Relaxed structures: In0.875Ga0.125As/InAs0.3125P0.6875 on In0.625Al0.375As(001)

Each layer is strained to the substrate's lattice, and an alloy is one quasirandom cell.

Bulk In0.875Ga0.125As, strained in its (001) plane (16 As, 2 Ga and 14 In atoms), relaxed in r2SCAN+rVV10:
32
Lattice="8.3835 0 0 0 8.3835 0 0 0 12.2916" pbc="T T T"
Ga 4.215 4.213 0.736
In 8.37 4.212 0.74
In 4.208 8.365 0.74
In 8.366 8.359 0.74
As 2.198 4.206 2.183
As 6.192 4.192 2.212
As 6.288 0.001 2.305
As 2.094 8.376 2.277
In 2.114 2.121 3.811
In 6.27 2.119 3.818
In 2.113 6.266 3.806
In 6.269 6.265 3.812
As 8.382 6.277 5.35
As 4.201 2.096 5.406
As 8.373 2.106 5.377
As 4.191 6.287 5.378
In 4.214 4.209 6.944
In 8.359 4.208 6.937
In 4.211 8.366 6.949
In 8.358 8.365 6.943
As 2.103 0.001 8.478
As 2.094 4.19 8.45
As 6.287 4.289 8.544
As 6.273 8.284 8.571
In 2.12 2.113 10.016
In 6.266 2.111 10.015
In 2.116 6.27 10.015
Ga 6.27 6.269 10.018
As 8.288 6.285 11.434
As 0.002 2.093 11.523
As 4.287 6.195 11.522
As 4.194 2.194 11.613

Bulk InAs0.3125P0.6875, strained in its (001) plane (5 As, 16 In and 11 P atoms), relaxed in r2SCAN+rVV10:
32
Lattice="8.3835 0 0 0 8.3835 0 0 0 11.9365" pbc="T T T"
In 4.238 0 0.697
In 8.336 0.005 0.706
In 4.194 4.192 0.724
In 8.381 4.186 0.733
As 2.101 0.009 2.203
P 6.281 0.009 2.204
P 2.102 4.181 2.197
P 6.281 4.182 2.199
In 6.285 6.291 3.644
In 2.138 2.138 3.73
In 6.247 2.092 3.682
In 2.098 6.244 3.692
P 4.209 2.093 5.222
As 8.369 2.092 5.219
As 4.208 6.291 5.225
As 8.367 6.292 5.222
In 4.24 4.15 6.724
In 4.194 0.042 6.753
In 8.382 0.003 6.791
In 8.335 4.19 6.763
P 2.105 0.007 8.242
P 6.279 0.006 8.244
As 2.106 4.186 8.243
P 6.278 4.186 8.247
In 6.287 2.099 9.711
In 2.101 6.329 9.748
In 6.281 6.284 9.702
In 2.096 2.056 9.757
P 4.206 2.098 11.19
P 8.368 2.098 11.191
P 4.206 6.285 11.19
P 8.368 6.285 11.19

A superlattice of the two layers (33 As, 3 Ga, 45 In and 15 P atoms), relaxed in r2SCAN:
96
Lattice="8.3835 0 0 0 8.3835 0 0 0 36.3378" pbc="T T T"
In 4.185 0.054 0.732
In 0.006 0.007 0.767
Ga 4.201 4.142 0.752
In 8.379 4.182 0.797
As 2.206 4.164 2.225
As 6.179 4.173 2.226
As 2.105 0.022 2.311
As 6.278 0.011 2.289
In 6.27 2.108 3.835
In 2.125 6.264 3.798
In 6.257 6.27 3.797
In 2.115 2.116 3.875
As 8.38 6.277 5.331
As 4.215 2.092 5.437
As 8.362 2.101 5.405
As 4.193 6.287 5.382
In 8.355 4.219 6.938
In 8.356 8.352 6.947
In 4.218 4.214 6.956
In 4.214 8.357 6.962
As 2.091 4.193 8.452
As 2.1 8.381 8.479
As 6.29 4.293 8.552
As 6.276 8.279 8.577
In 2.119 2.111 10.014
In 6.27 2.109 10.014
In 2.116 6.272 10.015
Ga 6.273 6.269 10.022
As 8.288 6.289 11.431
As 0.003 2.088 11.525
As 4.289 6.198 11.515
As 4.195 2.189 11.61
Ga 4.216 4.217 13.011
In 8.372 4.215 13.018
In 4.215 8.36 13.032
In 8.36 8.355 13.034
As 2.201 4.224 14.451
As 6.192 4.2 14.48
As 2.096 8.36 14.56
As 6.287 8.377 14.609
In 2.119 2.129 16.046
In 6.266 2.138 16.089
In 6.272 6.247 16.109
In 2.113 6.261 16.107
As 0.01 2.137 17.606
As 4.183 2.117 17.651
As 0 6.248 17.654
As 4.194 6.267 17.678
In 8.35 0.019 19.147
In 4.224 0.007 19.183
In 4.188 4.184 19.248
In 0.004 4.173 19.251
As 2.09 0.014 20.688
P 6.293 0.017 20.661
P 2.1 4.176 20.716
P 6.284 4.176 20.705
In 6.289 6.304 22.121
In 2.137 2.129 22.234
In 6.25 2.08 22.172
In 2.094 6.251 22.185
P 4.213 2.088 23.713
As 8.366 2.088 23.712
As 4.212 6.295 23.707
As 8.363 6.296 23.709
In 4.195 0.039 25.241
In 4.243 4.152 25.208
In 8.332 4.192 25.245
In 8.381 0.001 25.28
P 2.104 0.006 26.722
P 6.279 0.005 26.725
As 2.103 4.188 26.725
P 6.279 4.186 26.734
In 2.09 2.053 28.237
In 6.291 2.094 28.192
In 2.096 6.334 28.229
In 6.285 6.289 28.183
P 4.206 2.092 29.657
P 8.367 2.083 29.678
P 4.206 6.293 29.657
P 8.367 6.301 29.679
In 4.241 0.001 31.107
In 4.194 4.193 31.105
In 8.379 4.187 31.128
In 8.33 0.006 31.163
As 2.124 0.011 32.633
P 2.107 4.185 32.569
P 6.275 4.187 32.579
P 6.255 0.01 32.654
In 6.221 2.131 34.093
In 2.163 2.168 34.123
In 2.123 6.221 34.087
In 6.257 6.26 34.062
As 8.377 2.108 35.568
As 8.377 6.274 35.583
P 4.199 2.215 35.67
As 4.195 6.179 35.685
